Relaxed point defects in ZrMgCu2O4 (Pbcm)

Each is one defect in a periodic cell, named by the atoms that it adds and removes. Nearby atoms may have rearranged, and its site needn't be the most stable one. Unless it was free, the lattice is the bulk crystal's, which may come from another functional.

Mg in place of one O atom (Cu32Mg17O63Zr16, charge -1, atomic moments summing to 0.7 μB), loosely relaxed in r2SCAN:
128
Lattice="-12.767 0 0 -6.3835 -11.0567 0 -6.3835 0 11.401" pbc="T T T"
Mg -8.791 -9.657 0.004
Mg -8.788 -4.135 0.003
Mg -2.379 -4.123 -0.001
Zr -7.266 -1.376 0.016
Zr -7.293 -6.903 0.053
Zr -0.864 -1.364 0.074
Zr -13.593 -6.864 0.281
O -13.54 -10.596 1.024
O -16.783 -10.496 1.031
O -7.111 -10.523 0.952
O -11.858 -7.838 1.036
O -8.813 -7.832 1.05
O -10.363 -5.05 1.002
O -3.995 -5.069 0.982
O -7.149 -5.017 1.039
O -13.485 -4.913 1.001
O -11.936 -2.327 1.033
O -8.788 -2.29 1.033
O -5.58 -2.278 0.993
O -2.413 -2.319 1.025
O -10.368 -10.603 1.053
O -5.548 -7.852 1.051
Mg -16.771 -8.731 2.053
Cu -14.719 -7.556 2.664
Cu -19.895 -10.556 2.791
Cu -13.541 -5.354 2.831
Cu -16.711 -5.179 2.811
Cu -10.353 -5.083 2.837
Cu -15.212 -2.292 2.842
Cu -5.568 -2.239 2.822
Cu -10.439 -0.039 2.841
Cu -10.437 -10.632 2.901
Cu -13.493 -10.544 2.872
Cu -8.727 -7.785 2.868
Cu -12.186 -7.709 2.886
Cu -6.11 -7.597 2.881
Cu -7.194 -5.142 2.871
Cu -11.916 -2.277 2.86
Cu -8.867 -2.302 2.857
O -16.793 -10.672 4.646
O -19.954 -10.581 4.633
O -15.283 -7.895 4.561
O -16.77 -5.123 4.638
O -5.615 -2.341 4.639
O -13.537 -10.575 4.707
O -10.435 -10.593 4.731
O -11.924 -7.888 4.728
O -18.444 -7.836 4.685
O -8.723 -7.806 4.684
O -10.379 -5.085 4.67
O -7.188 -5.119 4.705
O -13.549 -4.97 4.665
O -15.209 -2.334 4.66
O -11.988 -2.307 4.688
O -8.806 -2.339 4.673
Zr -13.692 -6.958 5.441
Zr -18.269 -9.688 5.693
Mg -15.193 -9.669 5.663
Mg -8.831 -9.677 5.657
Mg -16.727 -6.929 5.691
Mg -10.358 -6.919 5.693
Zr -18.258 -4.158 5.671
Mg -15.188 -4.179 5.693
Mg -8.809 -4.148 5.696
Zr -13.695 -1.395 5.65
Mg -10.362 -1.405 5.729
Zr -7.274 -1.357 5.681
Mg -3.997 -1.381 5.679
Zr -11.889 -4.185 5.753
Zr -7.309 -6.923 5.868
Zr -11.87 -9.662 6.027
O -13.663 -8.679 6.646
O -16.777 -8.756 6.701
O -10.221 -8.659 6.72
O -18.342 -6.01 6.745
O -15.13 -6.009 6.665
O -12.025 -6.027 6.685
O -7.175 -3.261 6.695
O -16.751 -3.247 6.7
O -13.575 -3.215 6.718
O -10.369 -3.204 6.731
O -5.615 -0.627 6.711
O -15.168 -0.454 6.704
O -12.018 -0.479 6.71
O -8.798 -0.443 6.724
O -19.919 -8.804 6.79
O -8.817 -5.932 6.8
Cu -11.898 -11.017 8.532
Cu -13.132 -8.936 8.493
Cu -16.784 -8.766 8.53
Cu -12.095 -6.021 8.511
Cu -15.105 -5.944 8.504
Cu -13.584 -3.275 8.547
Cu -7.178 -3.291 8.527
Cu -16.683 -3.24 8.521
Cu -10.35 -3.182 8.547
Cu -15.221 -0.426 8.526
Cu -11.98 -0.444 8.542
Cu -10.639 -8.916 8.575
Cu -19.936 -8.7 8.642
Cu -18.415 -6.044 8.583
Cu -8.683 -5.993 8.633
Cu -8.789 -0.414 8.556
O -16.675 -3.185 10.346
O -16.73 -8.739 10.356
O -13.649 -8.655 10.372
O -18.36 -6.035 10.424
O -15.127 -5.963 10.36
O -12.017 -5.978 10.353
O -19.932 -3.193 10.356
O -13.555 -3.221 10.383
O -10.332 -3.194 10.368
O -18.342 -0.618 10.396
O -15.162 -0.461 10.358
O -11.976 -0.455 10.375
O -8.745 -0.435 10.39
O -19.966 -8.676 10.506
O -22.975 -8.628 10.489
O -21.454 -6.023 10.483
Zr -11.926 -9.686 10.945
Mg -10.386 -6.794 11.238
Mg -21.516 -9.745 11.288
Zr -18.225 -4.123 11.279
Zr -18.222 -9.653 11.396
Mg -16.709 -6.896 11.38
Zr -11.861 -4.111 11.355
Mg -16.732 -1.381 11.395
Mg -10.323 -1.359 11.39

Mg in place of one O atom (Cu32Mg17O63Zr16, charge -3, atomic moments summing to 0.7 μB), loosely relaxed in r2SCAN:
128
Lattice="-12.767 0 0 -6.3835 -11.0567 0 -6.3835 0 11.401" pbc="T T T"
Mg -8.82 -9.655 0.021
Zr -7.288 -1.346 0.043
Zr -0.893 -1.388 0.096
Zr -7.368 -6.857 0.227
Zr -13.635 -6.873 0.359
O -7.152 -10.552 0.942
O -10.418 -10.61 1.043
O -16.796 -10.519 1.02
O -13.567 -10.547 1.022
O -11.878 -7.863 1
O -8.949 -7.857 1.003
O -10.411 -5.051 1.009
O -3.973 -5.071 0.976
O -13.521 -4.873 0.982
O -7.206 -4.879 0.998
O -11.966 -2.339 1.047
O -8.823 -2.272 1.028
O -5.6 -2.269 1.005
O -2.461 -2.325 1.018
O -15.349 -7.919 1.061
Mg -16.783 -8.757 2.115
Cu -6.129 -7.603 2.634
Cu -19.835 -10.481 2.779
Cu -8.649 -7.672 2.826
Cu -7.231 -5.413 2.823
Cu -16.75 -5.161 2.815
Cu -15.268 -2.317 2.836
Cu -5.542 -2.201 2.836
Cu -10.465 -0.06 2.839
Cu -10.487 -10.668 2.896
Cu -13.469 -10.567 2.865
Cu -12.251 -7.578 2.899
Cu -14.642 -7.467 2.867
Cu -13.48 -5.413 2.851
Cu -10.422 -5.116 2.85
Cu -11.916 -2.312 2.872
Cu -8.896 -2.278 2.852
O -16.805 -10.68 4.646
O -19.948 -10.576 4.62
O -18.363 -7.891 4.616
O -15.34 -7.936 4.594
O -16.789 -5.098 4.648
O -13.542 -10.572 4.696
O -10.454 -10.611 4.734
O -8.85 -7.891 4.655
O -10.397 -5.092 4.691
O -7.164 -4.979 4.665
O -13.531 -4.897 4.714
O -15.216 -2.332 4.655
O -11.971 -2.316 4.7
O -8.82 -2.339 4.666
O -5.598 -2.345 4.654
O -11.891 -7.899 4.776
Zr -13.673 -6.942 5.378
Zr -7.28 -6.916 5.468
Zr -13.683 -1.388 5.602
Zr -7.267 -1.366 5.639
Zr -18.284 -9.658 5.718
Mg -15.203 -9.677 5.67
Mg -8.841 -9.677 5.674
Mg -16.735 -6.933 5.699
Zr -18.261 -4.17 5.748
Mg -15.183 -4.17 5.703
Mg -8.803 -4.157 5.705
Mg -10.36 -1.4 5.732
Mg -3.996 -1.378 5.69
Mg -10.34 -6.938 5.751
Zr -11.898 -4.199 5.802
Zr -11.897 -9.653 6.018
O -13.681 -8.666 6.634
O -16.76 -8.77 6.707
O -19.93 -8.733 6.698
O -18.386 -6.042 6.698
O -15.132 -6.008 6.663
O -12.023 -6.029 6.749
O -8.712 -5.991 6.704
O -16.726 -3.221 6.714
O -13.572 -3.171 6.734
O -10.348 -3.198 6.741
O -7.188 -3.234 6.701
O -5.631 -0.632 6.714
O -15.145 -0.454 6.702
O -12.023 -0.485 6.705
O -8.779 -0.448 6.719
O -10.241 -8.7 6.752
Cu -12.046 -10.995 8.528
Cu -13.253 -8.899 8.518
Cu -16.769 -8.796 8.518
Cu -18.494 -6.056 8.547
Cu -15.094 -5.965 8.515
Cu -8.595 -5.973 8.548
Cu -7.195 -3.297 8.524
Cu -16.7 -3.23 8.531
Cu -12.031 -0.465 8.534
Cu -15.165 -0.432 8.528
Cu -10.729 -8.922 8.552
Cu -19.91 -8.652 8.557
Cu -12.126 -6.098 8.592
Cu -13.574 -3.177 8.555
Cu -10.368 -3.179 8.553
Cu -8.747 -0.38 8.552
O -16.725 -8.757 10.327
O -19.963 -3.174 10.345
O -19.957 -8.685 10.423
O -23.128 -8.637 10.42
O -21.421 -5.969 10.402
O -18.404 -6.035 10.4
O -15.16 -5.939 10.384
O -16.709 -3.174 10.351
O -13.56 -3.168 10.377
O -10.374 -3.186 10.368
O -18.375 -0.674 10.394
O -12.006 -0.466 10.366
O -15.174 -0.421 10.364
O -8.76 -0.43 10.389
O -13.598 -8.586 10.476
O -12.03 -6.051 10.459
Zr -11.977 -9.738 10.927
Mg -10.268 -6.808 11.204
Mg -21.564 -9.645 11.273
Zr -18.257 -9.627 11.344
Mg -16.76 -6.897 11.331
Zr -18.272 -4.147 11.276
Mg -15.209 -4.105 11.385
Zr -11.889 -4.13 11.382
Mg -8.781 -4.123 11.361
Mg -16.755 -1.374 11.397
Mg -10.36 -1.352 11.382

Mg in place of one Cu atom (Cu31Mg17O64Zr16, charge +1), loosely relaxed in r2SCAN:
128
Lattice="-12.767 0 0 -6.3835 -11.0567 0 -6.3835 0 11.401" pbc="T T T"
Zr -11.852 -9.674 0.016
Zr -13.673 -6.905 0.01
Zr -7.294 -6.9 0.019
Mg -8.796 -4.144 0.004
Mg -2.408 -4.146 0.006
Mg -10.346 -1.383 0.001
Zr -0.906 -1.382 0.029
O -16.751 -10.577 1.031
O -13.557 -10.588 1.024
O -10.35 -10.622 1.025
O -7.143 -10.571 1.017
O -8.787 -7.859 1.028
O -11.979 -7.816 1.024
O -5.581 -7.837 1.029
O -13.545 -5.055 1.024
O -10.362 -5.089 1.019
O -7.157 -5.05 1.019
O -3.993 -5.09 1.023
O -11.97 -2.295 1.018
O -8.786 -2.314 1.026
O -5.601 -2.299 1.014
O -2.409 -2.33 1.028
O -15.175 -7.843 1.069
Cu -16.759 -10.683 2.845
Cu -10.351 -10.623 2.848
Mg -15.723 -8.144 2.849
Cu -18.477 -7.793 2.85
Cu -11.878 -7.803 2.848
Cu -16.805 -5.071 2.845
Cu -10.394 -5.105 2.846
Cu -13.475 -4.958 2.849
Cu -7.134 -5.05 2.849
Cu -12.002 -2.321 2.848
Cu -5.62 -2.287 2.848
Cu -13.533 -10.671 2.851
Cu -19.938 -10.58 2.851
Cu -8.783 -7.868 2.851
Cu -15.153 -2.329 2.851
Cu -8.772 -2.31 2.85
O -15.171 -7.848 4.627
O -19.911 -10.574 4.684
O -16.749 -10.58 4.659
O -13.558 -10.591 4.677
O -10.348 -10.622 4.671
O -8.782 -7.857 4.674
O -18.348 -7.832 4.671
O -11.981 -7.814 4.672
O -16.752 -5.095 4.667
O -13.546 -5.057 4.676
O -10.359 -5.09 4.673
O -7.16 -5.056 4.678
O -15.174 -2.328 4.672
O -11.973 -2.291 4.679
O -8.782 -2.312 4.675
O -5.605 -2.293 4.683
Mg -15.172 -9.67 5.731
Zr -11.851 -9.674 5.675
Mg -8.793 -9.674 5.702
Mg -16.729 -6.9 5.735
Zr -13.675 -6.908 5.692
Mg -10.354 -6.908 5.704
Zr -7.295 -6.9 5.694
Zr -18.239 -4.137 5.712
Mg -15.176 -4.145 5.693
Zr -11.854 -4.149 5.706
Mg -8.796 -4.143 5.693
Mg -16.733 -1.38 5.7
Zr -13.676 -1.383 5.681
Mg -10.348 -1.383 5.695
Zr -7.288 -1.383 5.724
Zr -18.251 -9.677 5.772
O -19.93 -8.754 6.726
O -13.545 -8.762 6.703
O -16.729 -8.719 6.735
O -10.364 -8.733 6.714
O -18.363 -6.005 6.713
O -15.165 -5.962 6.721
O -11.99 -6.006 6.715
O -8.784 -5.968 6.722
O -16.737 -3.202 6.722
O -13.547 -3.23 6.708
O -10.354 -3.204 6.72
O -7.167 -3.242 6.723
O -11.97 -0.483 6.719
O -5.594 -0.463 6.712
O -15.158 -0.437 6.72
O -8.799 -0.432 6.727
Cu -13.52 -8.764 8.538
Cu -10.376 -8.727 8.537
Cu -18.39 -6.016 8.547
Cu -12.007 -6.014 8.547
Cu -8.772 -5.948 8.55
Cu -13.549 -3.25 8.541
Cu -16.73 -3.195 8.549
Cu -10.347 -3.194 8.546
Cu -5.588 -0.472 8.545
Cu -15.17 -0.433 8.546
Cu -19.902 -8.763 8.561
Cu -16.759 -8.727 8.562
Cu -15.154 -5.949 8.551
Cu -7.167 -3.251 8.558
Cu -11.97 -0.475 8.555
Cu -8.787 -0.435 8.556
O -19.928 -8.759 10.396
O -23.11 -8.717 10.364
O -16.744 -8.734 10.385
O -13.549 -8.749 10.374
O -21.548 -5.962 10.379
O -18.372 -6.009 10.38
O -15.161 -5.971 10.379
O -11.985 -6.009 10.381
O -19.931 -3.226 10.391
O -16.735 -3.205 10.375
O -13.555 -3.236 10.375
O -10.347 -3.2 10.373
O -18.354 -0.486 10.38
O -11.978 -0.466 10.388
O -15.174 -0.434 10.375
O -8.769 -0.439 10.382
Zr -24.639 -9.678 11.316
Mg -21.554 -9.668 11.367
Mg -15.174 -9.675 11.398
Mg -16.735 -6.909 11.394
Mg -10.349 -6.899 11.364
Zr -18.239 -4.15 11.383
Zr -11.858 -4.136 11.366
Zr -13.668 -1.383 11.391
Mg -10.347 -1.381 11.4

Mg in place of one Zr atom (Cu32Mg17O64Zr15, charge -2), loosely relaxed in r2SCAN:
128
Lattice="-12.767 0 0 -6.3835 -11.0567 0 -6.3835 0 11.401" pbc="T T T"
Mg -18.257 -9.671 0.001
Zr -7.22 -7.016 0.004
Mg -8.785 -4.17 -0.001
Zr -5.484 -4.173 0.021
Mg -2.402 -4.12 -0.001
Zr -7.306 -1.38 0.015
Mg -3.95 -1.389 0.003
Mg -10.387 -1.304 0.007
O -16.76 -10.623 1.02
O -13.551 -10.583 1.018
O -10.373 -10.613 1.025
O -7.195 -10.569 1.02
O -15.151 -7.835 1.043
O -11.987 -7.82 1.018
O -8.811 -7.845 1.027
O -5.602 -7.797 1.026
O -13.541 -5.062 1.018
O -10.376 -5.083 1.021
O -7.164 -5.06 1.019
O -3.964 -5.092 1.022
O -11.988 -2.313 1.032
O -8.792 -2.336 1.026
O -5.593 -2.29 1.019
O -2.381 -2.314 1.009
Cu -19.939 -10.57 2.835
Cu -16.753 -10.624 2.817
Cu -13.574 -10.575 2.849
Cu -10.358 -10.622 2.849
Cu -8.8 -7.856 2.848
Cu -18.364 -7.801 2.837
Cu -16.743 -5.11 2.845
Cu -13.538 -5.051 2.848
Cu -10.367 -5.102 2.844
Cu -7.153 -5.061 2.846
Cu -15.146 -2.324 2.829
Cu -8.79 -2.324 2.849
Cu -5.604 -2.28 2.846
Cu -15.173 -7.863 2.862
Cu -11.99 -7.807 2.851
Cu -11.991 -2.275 2.857
O -19.943 -10.581 4.676
O -16.738 -10.621 4.662
O -13.548 -10.585 4.687
O -10.366 -10.612 4.679
O -15.175 -7.852 4.69
O -8.793 -7.853 4.678
O -18.363 -7.811 4.68
O -11.987 -7.826 4.689
O -16.742 -5.091 4.677
O -13.552 -5.058 4.686
O -10.358 -5.09 4.675
O -7.165 -5.056 4.684
O -15.169 -2.327 4.666
O -11.98 -2.289 4.691
O -8.784 -2.325 4.68
O -5.597 -2.29 4.68
Zr -18.24 -9.678 5.657
Mg -15.182 -9.677 5.696
Zr -11.853 -9.675 5.73
Mg -8.799 -9.67 5.703
Mg -16.736 -6.91 5.706
Zr -13.678 -6.914 5.713
Mg -10.352 -6.914 5.702
Zr -7.292 -6.917 5.698
Zr -18.239 -4.142 5.696
Mg -15.181 -4.146 5.698
Zr -11.857 -4.147 5.695
Mg -8.795 -4.145 5.698
Mg -16.736 -1.381 5.691
Zr -13.676 -1.374 5.692
Mg -10.354 -1.378 5.694
Zr -7.287 -1.377 5.705
O -19.93 -8.766 6.71
O -13.555 -8.769 6.72
O -16.755 -8.738 6.715
O -10.358 -8.728 6.734
O -18.366 -5.998 6.714
O -15.174 -5.963 6.735
O -11.978 -6.002 6.705
O -8.787 -5.964 6.718
O -16.742 -3.2 6.72
O -13.551 -3.234 6.71
O -10.361 -3.202 6.721
O -7.165 -3.238 6.716
O -11.985 -0.464 6.71
O -5.595 -0.479 6.718
O -15.178 -0.438 6.71
O -8.794 -0.439 6.717
Cu -19.947 -8.774 8.548
Cu -16.75 -8.728 8.544
Cu -18.369 -6.008 8.548
Cu -11.991 -6.019 8.54
Cu -8.792 -5.964 8.549
Cu -13.543 -3.243 8.549
Cu -11.991 -0.481 8.548
Cu -15.174 -0.43 8.538
Cu -8.799 -0.437 8.547
Cu -13.541 -8.781 8.561
Cu -10.378 -8.723 8.58
Cu -15.15 -5.962 8.571
Cu -16.741 -3.184 8.552
Cu -10.368 -3.189 8.552
Cu -7.156 -3.233 8.554
Cu -5.596 -0.486 8.561
O -19.934 -8.764 10.378
O -13.575 -8.776 10.375
O -23.142 -8.723 10.377
O -16.755 -8.734 10.368
O -21.557 -5.955 10.373
O -18.361 -6.002 10.376
O -15.146 -5.977 10.392
O -11.986 -5.979 10.364
O -19.932 -3.231 10.38
O -16.73 -3.199 10.376
O -13.541 -3.229 10.38
O -10.375 -3.208 10.375
O -18.37 -0.498 10.372
O -15.149 -0.456 10.356
O -11.986 -0.473 10.381
O -8.81 -0.446 10.367
Mg -21.69 -9.673 11.399
Zr -18.254 -9.674 11.397
Mg -15.156 -9.673 11.396
Mg -23.155 -6.985 11.388
Zr -20.073 -6.911 11.386
Mg -16.72 -6.902 11.394
Zr -18.252 -4.12 11.375
Zr -7.223 -1.273 11.395

Mg in place of one Zr atom (Cu32Mg17O64Zr15, charge -1, atomic moments summing to 1.1 μB), loosely relaxed in r2SCAN:
128
Lattice="-12.767 0 0 -6.3835 -11.0567 0 -6.3835 0 11.401" pbc="T T T"
Mg -18.268 -9.674 -0.001
Zr -7.224 -7.018 0.006
Zr -5.483 -4.165 0.021
Zr -7.297 -1.377 0.011
Mg -3.951 -1.389 0.003
Mg -10.388 -1.307 0
O -16.763 -10.62 1.021
O -13.553 -10.583 1.02
O -10.37 -10.613 1.023
O -7.19 -10.569 1.024
O -15.155 -7.84 1.045
O -11.986 -7.822 1.017
O -8.809 -7.845 1.035
O -5.602 -7.798 1.029
O -13.542 -5.062 1.015
O -10.376 -5.082 1.02
O -7.161 -5.06 1.016
O -3.965 -5.091 1.024
O -11.985 -2.312 1.031
O -8.794 -2.33 1.023
O -5.594 -2.289 1.024
O -2.38 -2.312 1.01
Cu -19.932 -10.575 2.837
Cu -16.761 -10.629 2.811
Cu -13.564 -10.577 2.848
Cu -10.357 -10.619 2.845
Cu -18.364 -7.804 2.839
Cu -11.994 -7.809 2.848
Cu -16.746 -5.113 2.846
Cu -13.533 -5.052 2.845
Cu -10.366 -5.098 2.841
Cu -7.149 -5.06 2.842
Cu -15.136 -2.316 2.828
Cu -8.8 -2.319 2.845
Cu -5.611 -2.282 2.85
Cu -15.176 -7.864 2.862
Cu -8.792 -7.855 2.853
Cu -11.994 -2.278 2.854
O -19.936 -10.583 4.677
O -16.745 -10.619 4.654
O -13.553 -10.587 4.685
O -10.363 -10.612 4.675
O -15.174 -7.854 4.689
O -8.792 -7.852 4.682
O -18.365 -7.817 4.68
O -11.985 -7.824 4.685
O -16.741 -5.094 4.676
O -13.552 -5.058 4.681
O -10.359 -5.089 4.672
O -7.167 -5.056 4.679
O -15.167 -2.326 4.662
O -11.979 -2.289 4.687
O -8.786 -2.323 4.675
O -5.601 -2.291 4.683
Zr -18.241 -9.673 5.678
Mg -15.183 -9.677 5.698
Zr -11.858 -9.676 5.709
Mg -8.8 -9.672 5.701
Mg -16.738 -6.911 5.709
Zr -13.674 -6.909 5.708
Mg -10.354 -6.913 5.702
Zr -7.286 -6.91 5.7
Zr -18.244 -4.149 5.693
Mg -15.179 -4.146 5.697
Zr -11.861 -4.148 5.695
Mg -8.795 -4.146 5.698
Mg -16.736 -1.38 5.689
Zr -13.676 -1.38 5.696
Mg -10.353 -1.378 5.696
Zr -7.289 -1.377 5.711
O -19.935 -8.763 6.713
O -13.549 -8.767 6.72
O -16.75 -8.738 6.72
O -10.365 -8.731 6.742
O -18.366 -5.998 6.718
O -15.17 -5.964 6.736
O -11.978 -6.002 6.713
O -8.79 -5.967 6.723
O -16.745 -3.2 6.717
O -13.551 -3.235 6.715
O -10.362 -3.203 6.721
O -7.166 -3.237 6.716
O -11.985 -0.467 6.71
O -5.596 -0.472 6.718
O -15.177 -0.436 6.713
O -8.797 -0.436 6.719
Cu -19.936 -8.774 8.549
Cu -16.745 -8.733 8.549
Cu -11.998 -6.013 8.545
Cu -16.741 -3.181 8.547
Cu -11.993 -0.481 8.547
Cu -15.177 -0.427 8.539
Cu -8.793 -0.434 8.547
Cu -13.543 -8.775 8.559
Cu -10.389 -8.724 8.586
Cu -18.378 -6.01 8.551
Cu -15.137 -5.966 8.57
Cu -8.799 -5.969 8.552
Cu -13.539 -3.241 8.552
Cu -10.37 -3.193 8.552
Cu -7.152 -3.23 8.553
Cu -5.594 -0.488 8.559
O -19.935 -8.764 10.377
O -13.572 -8.778 10.371
O -23.146 -8.728 10.376
O -16.752 -8.735 10.371
O -21.559 -5.96 10.373
O -18.362 -6.003 10.377
O -15.144 -5.978 10.388
O -11.985 -5.979 10.369
O -19.931 -3.23 10.378
O -16.73 -3.2 10.369
O -13.542 -3.227 10.381
O -10.372 -3.208 10.373
O -18.368 -0.495 10.368
O -15.151 -0.451 10.356
O -11.984 -0.473 10.377
O -8.807 -0.445 10.365
Mg -21.685 -9.673 11.4
Zr -18.253 -9.677 11.396
Mg -15.154 -9.673 11.398
Mg -23.153 -6.985 11.396
Zr -20.07 -6.914 11.391
Mg -16.718 -6.902 11.394
Mg -15.17 -4.17 11.399
Zr -18.254 -4.121 11.372
Mg -8.786 -4.12 11.399
Zr -7.223 -1.276 11.393

Zr in place of one O atom (Cu32Mg16O63Zr17, charge +2), loosely relaxed in r2SCAN:
128
Lattice="-12.767 0 0 -6.3835 -11.0567 0 -6.3835 0 11.401" pbc="T T T"
Mg -8.751 -9.669 0.004
Mg -16.692 -6.833 0.013
Mg -15.11 -9.657 0.085
Zr -0.862 -1.367 0.052
Zr -13.508 -6.828 0.239
O -13.477 -10.596 1.039
O -10.329 -10.605 1.027
O -7.102 -10.533 1.024
O -11.777 -7.844 0.988
O -8.716 -7.837 1.025
O -10.3 -5.054 0.987
O -7.127 -5.022 0.991
O -3.967 -5.028 0.992
O -13.45 -4.847 0.972
O -11.887 -2.268 0.998
O -8.744 -2.307 1.016
O -5.566 -2.292 0.988
O -2.376 -2.289 1.013
O -5.493 -7.891 1.256
O -16.777 -10.242 1.372
Cu -14.816 -7.576 2.45
Cu -12.423 -7.617 2.803
Cu -13.633 -5.518 2.79
Cu -16.675 -5.139 2.809
Cu -10.321 -5.076 2.824
Cu -7.243 -5.033 2.82
Cu -8.8 -2.387 2.835
Cu -15.225 -2.264 2.833
Cu -11.926 -2.331 2.827
Cu -5.575 -2.23 2.825
Cu -10.349 -10.669 2.867
Cu -19.986 -10.561 2.862
Cu -13.471 -10.59 2.868
Cu -8.818 -7.867 2.856
Cu -6.463 -7.364 2.874
Cu -10.306 -0.488 2.855
Zr -16.974 -8.823 2.972
O -15.467 -7.99 4.387
O -16.867 -10.388 4.47
O -18.353 -7.933 4.54
O -16.777 -5.131 4.628
O -13.569 -4.94 4.64
O -19.95 -10.559 4.702
O -13.575 -10.608 4.695
O -10.414 -10.614 4.704
O -11.918 -7.909 4.653
O -8.799 -7.867 4.688
O -10.392 -5.102 4.659
O -7.228 -5.089 4.653
O -15.246 -2.326 4.654
O -11.998 -2.314 4.653
O -8.808 -2.318 4.655
O -5.652 -2.28 4.657
Zr -13.712 -6.937 5.284
Zr -18.266 -4.141 5.614
Zr -13.721 -1.419 5.611
Mg -15.216 -9.675 5.688
Mg -8.848 -9.697 5.724
Mg -16.764 -6.909 5.72
Mg -10.399 -6.936 5.697
Mg -15.199 -4.183 5.691
Zr -11.92 -4.213 5.734
Mg -8.849 -4.156 5.69
Mg -10.391 -1.469 5.713
Zr -7.312 -1.377 5.746
Mg -4.004 -1.374 5.718
Zr -11.901 -9.648 5.773
Zr -7.347 -6.89 5.769
Zr -18.346 -9.701 5.892
O -13.648 -8.695 6.603
O -15.127 -6.078 6.585
O -12.086 -6.075 6.633
O -16.765 -8.727 6.696
O -18.39 -6.022 6.682
O -7.192 -3.27 6.68
O -16.788 -3.244 6.68
O -13.588 -3.213 6.706
O -10.386 -3.236 6.715
O -11.964 -0.523 6.684
O -8.892 -0.426 6.675
O -19.959 -8.741 6.799
O -10.369 -8.747 6.8
O -8.82 -5.993 6.78
O -15.146 -0.467 6.754
O -5.636 -0.496 6.762
Cu -15.045 -6.083 8.434
Cu -16.676 -8.738 8.523
Cu -13.588 -8.599 8.464
Cu -12.092 -6.104 8.491
Cu -18.423 -6.034 8.535
Cu -16.736 -3.192 8.497
Cu -13.532 -3.219 8.529
Cu -10.358 -3.169 8.53
Cu -7.121 -3.214 8.509
Cu -11.918 -0.525 8.525
Cu -8.825 -0.407 8.52
Cu -10.268 -8.695 8.634
Cu -8.703 -6.078 8.635
Cu -5.5 -0.485 8.59
Cu -15.202 -0.392 8.595
Cu -20.015 -8.648 8.668
O -16.647 -8.743 10.34
O -13.451 -8.706 10.339
O -15.091 -5.985 10.299
O -16.653 -3.191 10.313
O -10.286 -3.17 10.348
O -19.865 -3.136 10.332
O -18.31 -6.004 10.379
O -11.938 -6.028 10.359
O -13.521 -3.207 10.358
O -11.949 -0.458 10.352
O -18.234 -0.435 10.439
O -8.686 -0.413 10.352
O -23.022 -8.668 10.495
O -19.959 -8.678 10.527
O -21.445 -6.043 10.487
O -15.192 -0.371 10.451
Zr -24.621 -9.636 11.296
Zr -18.19 -4.133 11.312
Zr -11.81 -4.107 11.305
Mg -16.675 -1.458 11.322
Zr -18.184 -9.63 11.372
Mg -16.663 -6.899 11.361
Zr -13.64 -6.855 11.371
Mg -21.495 -4.122 11.375
Mg -15.136 -4.128 11.357
Zr -13.613 -1.347 11.385
Mg -10.302 -1.346 11.38
